Relaxed structures from a DFT study of N2 adsorbed on 4H-SiC(0001), with one OH on each top Si atom

They can include metastable forms and reference structures, such as a clean host or a free molecule. Learned potentials proposed many of the starting structures, and made any amorphous part.

A slab (C48H24N2O12Si48), relaxed in r2SCAN+rVV10 with the first 36 atoms held:
134
Lattice="10.6518 0 0 -5.3259 9.2248 0 0 0 28" pbc="T T F"
H 0 0 5
H 5.326 0 5
H 2.663 1.538 5
H 7.989 1.538 5
H 0 3.075 5
H 5.326 3.075 5
H -2.663 4.613 5
H 2.663 4.613 5
H 0 6.15 5
H 5.326 6.15 5
H -2.663 7.688 5
H 2.663 7.688 5
C 0 0 6.098
C 5.326 0 6.098
C 2.663 1.537 6.098
C 7.989 1.537 6.098
C 0 3.075 6.098
C 5.326 3.075 6.098
C -2.663 4.612 6.098
C 2.663 4.612 6.098
C 0 6.15 6.098
C 5.326 6.15 6.098
C -2.663 7.687 6.098
C 2.663 7.687 6.098
Si 3.551 0 6.729
Si 8.877 0 6.729
Si 0.888 1.537 6.729
Si 6.213 1.537 6.729
Si -1.775 3.075 6.729
Si 3.551 3.075 6.729
Si 0.888 4.612 6.729
Si 6.213 4.612 6.729
Si -1.775 6.15 6.729
Si 3.551 6.15 6.729
Si -4.438 7.687 6.729
Si 0.888 7.687 6.729
C 3.551 0.001 8.617
C 8.877 0.001 8.617
C 0.888 1.536 8.617
C 6.214 1.536 8.617
C -1.775 3.076 8.617
C 3.551 3.076 8.617
C 0.888 4.611 8.617
C 6.214 4.611 8.617
C -1.775 6.151 8.617
C 3.551 6.151 8.617
C -4.438 7.686 8.617
C 0.888 7.686 8.617
Si 2.663 1.539 9.246
Si 7.989 1.539 9.246
Si 0 3.073 9.246
Si 5.326 3.073 9.246
Si -2.663 4.614 9.246
Si 2.663 4.614 9.246
Si 0 6.148 9.246
Si 5.326 6.148 9.246
Si -2.663 7.689 9.246
Si 2.663 7.689 9.246
Si -5.326 9.223 9.246
Si 0 9.223 9.246
C 2.663 1.542 11.129
C 7.989 1.542 11.129
C 0 3.071 11.129
C 5.326 3.07 11.129
C -2.663 4.617 11.129
C 2.663 4.617 11.129
C 0 6.145 11.129
C 5.326 6.145 11.129
C -2.663 7.692 11.129
C 2.663 7.692 11.129
C 0 9.22 11.129
C 5.326 9.22 11.129
Si 1.776 0.006 11.764
Si 7.101 0.006 11.764
Si 4.438 1.531 11.764
Si 9.764 1.531 11.763
Si 1.776 3.082 11.764
Si 7.101 3.081 11.763
Si -0.888 4.606 11.765
Si 4.438 4.606 11.764
Si -3.551 6.156 11.763
Si 1.776 6.156 11.764
Si -0.887 7.681 11.764
Si 4.438 7.681 11.763
C 1.781 0.017 13.655
C 7.107 0.017 13.656
C 4.444 1.52 13.655
C 9.77 1.52 13.654
C 1.781 3.092 13.655
C 7.107 3.091 13.655
C -0.882 4.596 13.658
C 4.444 4.595 13.655
C -3.545 6.167 13.655
C 1.781 6.167 13.655
C -0.882 7.67 13.656
C 4.444 7.67 13.655
Si 2.675 1.557 14.264
Si 8.001 1.557 14.264
Si 0.012 3.054 14.264
Si 5.338 3.055 14.264
Si -2.652 4.632 14.264
Si 2.675 4.632 14.265
Si 0.013 6.131 14.265
Si 5.338 6.13 14.264
Si -2.651 7.707 14.264
Si 2.675 7.707 14.264
Si -5.314 9.205 14.264
Si 0.012 9.205 14.265
O 2.779 1.634 15.913
O 8.108 1.634 15.912
O 0.108 2.969 15.913
O 5.441 2.979 15.913
O -2.559 4.708 15.912
O 2.776 4.709 15.913
O 0.13 6.062 15.912
O 5.44 6.054 15.913
O -2.546 7.783 15.913
O 2.78 7.783 15.912
O -5.212 9.129 15.912
O 0.115 9.131 15.913
H 1.981 2.003 16.323
H 7.313 2.003 16.327
H -0.682 2.566 16.307
H 4.644 2.609 16.324
H 1.981 5.087 16.322
H 7.293 5.079 16.317
H 4.642 5.686 16.323
H 1.981 8.146 16.325
H -3.344 8.15 16.325
H -0.682 8.763 16.325
H 4.643 8.758 16.323
H -0.667 5.726 16.35
N -1.005 4.571 18.632
N -1.234 3.549 18.942

A slab (C48H24N2O12Si48), relaxed in r2SCAN+rVV10 with the first 36 atoms held:
134
Lattice="10.6518 0 0 -5.3259 9.2248 0 0 0 28" pbc="T T F"
H 0 0 5
H 5.326 0 5
H 2.663 1.538 5
H 7.989 1.538 5
H 0 3.075 5
H 5.326 3.075 5
H -2.663 4.613 5
H 2.663 4.613 5
H 0 6.15 5
H 5.326 6.15 5
H -2.663 7.688 5
H 2.663 7.688 5
C 0 0 6.098
C 5.326 0 6.098
C 2.663 1.537 6.098
C 7.989 1.537 6.098
C 0 3.075 6.098
C 5.326 3.075 6.098
C -2.663 4.612 6.098
C 2.663 4.612 6.098
C 0 6.15 6.098
C 5.326 6.15 6.098
C -2.663 7.687 6.098
C 2.663 7.687 6.098
Si 3.551 0 6.729
Si 8.877 0 6.729
Si 0.888 1.537 6.729
Si 6.213 1.537 6.729
Si -1.775 3.075 6.729
Si 3.551 3.075 6.729
Si 0.888 4.612 6.729
Si 6.213 4.612 6.729
Si -1.775 6.15 6.729
Si 3.551 6.15 6.729
Si -4.438 7.687 6.729
Si 0.888 7.687 6.729
C 3.551 0.001 8.617
C 8.877 0.001 8.617
C 0.888 1.536 8.617
C 6.214 1.536 8.617
C -1.775 3.076 8.617
C 3.551 3.076 8.617
C 0.888 4.611 8.617
C 6.214 4.611 8.617
C -1.775 6.151 8.617
C 3.551 6.151 8.617
C -4.438 7.686 8.617
C 0.888 7.686 8.617
Si 2.663 1.539 9.247
Si 7.989 1.539 9.246
Si 0 3.073 9.247
Si 5.326 3.073 9.247
Si -2.663 4.614 9.246
Si 2.663 4.614 9.246
Si 0 6.148 9.247
Si 5.326 6.148 9.246
Si -2.663 7.689 9.246
Si 2.663 7.689 9.246
Si -5.326 9.223 9.246
Si 0 9.223 9.247
C 2.663 1.542 11.13
C 7.989 1.542 11.13
C 0 3.071 11.13
C 5.326 3.07 11.13
C -2.663 4.617 11.13
C 2.663 4.617 11.13
C 0 6.145 11.13
C 5.326 6.145 11.13
C -2.663 7.692 11.13
C 2.663 7.692 11.13
C 0 9.22 11.13
C 5.326 9.22 11.129
Si 1.775 0.006 11.765
Si 7.101 0.007 11.765
Si 4.438 1.531 11.765
Si 9.764 1.531 11.764
Si 1.776 3.082 11.765
Si 7.101 3.081 11.765
Si -0.887 4.606 11.766
Si 4.438 4.606 11.765
Si -3.551 6.157 11.764
Si 1.775 6.156 11.765
Si -0.887 7.681 11.765
Si 4.438 7.681 11.764
C 1.781 0.017 13.657
C 7.107 0.018 13.658
C 4.444 1.52 13.657
C 9.77 1.52 13.655
C 1.781 3.092 13.657
C 7.106 3.092 13.656
C -0.882 4.596 13.659
C 4.444 4.595 13.657
C -3.546 6.168 13.655
C 1.781 6.167 13.656
C -0.882 7.67 13.658
C 4.444 7.67 13.656
Si 2.675 1.557 14.266
Si 8.002 1.558 14.265
Si 0.012 3.054 14.265
Si 5.338 3.055 14.267
Si -2.652 4.633 14.265
Si 2.675 4.633 14.266
Si 0.013 6.13 14.267
Si 5.338 6.13 14.265
Si -2.651 7.707 14.266
Si 2.675 7.707 14.266
Si -5.314 9.205 14.265
Si 0.012 9.205 14.267
O 2.777 1.633 15.915
O 8.116 1.635 15.914
O 0.107 2.969 15.914
O 5.442 2.979 15.915
O -2.56 4.711 15.913
O 2.778 4.709 15.915
O 0.128 6.056 15.915
O 5.442 6.054 15.914
O -2.548 7.783 15.915
O 2.78 7.783 15.914
O -5.212 9.13 15.914
O 0.117 9.13 15.915
H 1.979 2.002 16.325
H 7.323 2.001 16.335
H -0.684 2.566 16.308
H 4.645 2.611 16.328
H 1.983 5.086 16.325
H 7.293 5.087 16.315
H -0.666 5.703 16.344
H 4.644 5.685 16.325
H 1.981 8.144 16.328
H -3.345 8.152 16.326
H -0.681 8.765 16.329
H 4.643 8.761 16.325
N -1.113 4.349 18.688
N -1.632 3.397 18.819

A slab (C48H24N2O12Si48), relaxed in r2SCAN+rVV10 with the first 36 atoms held:
134
Lattice="10.6518 0 0 -5.3259 9.2248 0 0 0 28" pbc="T T F"
H 0 0 5
H 5.326 0 5
H 2.663 1.538 5
H 7.989 1.538 5
H 0 3.075 5
H 5.326 3.075 5
H -2.663 4.613 5
H 2.663 4.613 5
H 0 6.15 5
H 5.326 6.15 5
H -2.663 7.688 5
H 2.663 7.688 5
C 0 0 6.098
C 5.326 0 6.098
C 2.663 1.537 6.098
C 7.989 1.537 6.098
C 0 3.075 6.098
C 5.326 3.075 6.098
C -2.663 4.612 6.098
C 2.663 4.612 6.098
C 0 6.15 6.098
C 5.326 6.15 6.098
C -2.663 7.687 6.098
C 2.663 7.687 6.098
Si 3.551 0 6.729
Si 8.877 0 6.729
Si 0.888 1.537 6.729
Si 6.213 1.537 6.729
Si -1.775 3.075 6.729
Si 3.551 3.075 6.729
Si 0.888 4.612 6.729
Si 6.213 4.612 6.729
Si -1.775 6.15 6.729
Si 3.551 6.15 6.729
Si -4.438 7.687 6.729
Si 0.888 7.687 6.729
C 3.551 0.001 8.617
C 8.877 0.001 8.617
C 0.888 1.536 8.617
C 6.214 1.536 8.617
C -1.775 3.076 8.617
C 3.551 3.076 8.617
C 0.888 4.611 8.617
C 6.214 4.611 8.617
C -1.775 6.151 8.617
C 3.551 6.151 8.617
C -4.438 7.686 8.617
C 0.888 7.686 8.617
Si 2.663 1.539 9.246
Si 7.989 1.539 9.245
Si 0.001 3.074 9.246
Si 5.326 3.073 9.246
Si -2.663 4.614 9.246
Si 2.663 4.614 9.246
Si 0 6.148 9.246
Si 5.326 6.148 9.246
Si -2.663 7.689 9.246
Si 2.663 7.689 9.246
Si -5.325 9.223 9.246
Si 0 9.223 9.246
C 2.663 1.542 11.13
C 7.989 1.542 11.128
C 0.001 3.071 11.129
C 5.326 3.07 11.129
C -2.662 4.617 11.129
C 2.663 4.617 11.129
C 0.001 6.145 11.129
C 5.327 6.145 11.129
C -2.662 7.692 11.129
C 2.664 7.692 11.129
C 0.001 9.22 11.129
C 5.327 9.22 11.129
Si 1.776 0.006 11.765
Si 7.102 0.007 11.763
Si 4.439 1.531 11.764
Si 9.765 1.532 11.763
Si 1.776 3.082 11.764
Si 7.102 3.082 11.763
Si -0.887 4.606 11.764
Si 4.439 4.606 11.763
Si -3.55 6.157 11.764
Si 1.776 6.156 11.763
Si -0.887 7.681 11.764
Si 4.439 7.681 11.763
C 1.781 0.017 13.657
C 7.108 0.017 13.655
C 4.444 1.52 13.656
C 9.77 1.522 13.653
C 1.782 3.092 13.656
C 7.107 3.092 13.655
C -0.882 4.596 13.655
C 4.444 4.595 13.654
C -3.544 6.167 13.656
C 1.782 6.167 13.655
C -0.881 7.67 13.654
C 4.444 7.67 13.654
Si 2.676 1.557 14.265
Si 8.002 1.557 14.263
Si 0.013 3.055 14.264
Si 5.339 3.055 14.264
Si -2.65 4.632 14.264
Si 2.676 4.632 14.264
Si 0.013 6.131 14.264
Si 5.339 6.13 14.263
Si -2.649 7.707 14.266
Si 2.676 7.707 14.264
Si -5.314 9.206 14.262
Si 0.013 9.205 14.264
O 2.779 1.633 15.914
O 8.105 1.633 15.912
O 0.116 2.978 15.912
O 5.441 2.978 15.913
O -2.548 4.707 15.913
O 2.781 4.71 15.913
O 5.438 6.05 15.912
O 0.119 6.054 15.912
O -2.532 7.778 15.913
O 2.782 7.785 15.913
O -5.225 9.134 15.911
O 0.118 9.127 15.913
H 1.981 1.998 16.325
H 7.307 2 16.323
H -0.682 2.61 16.323
H 4.644 2.608 16.323
H 1.984 5.078 16.325
H 7.304 5.072 16.323
H -0.68 5.694 16.326
H 4.638 5.678 16.317
H 1.983 8.149 16.325
H -0.679 8.756 16.323
H 4.617 8.776 16.309
H -3.321 8.132 16.351
N 6.126 7.72 18.618
N 5.12 7.45 18.945
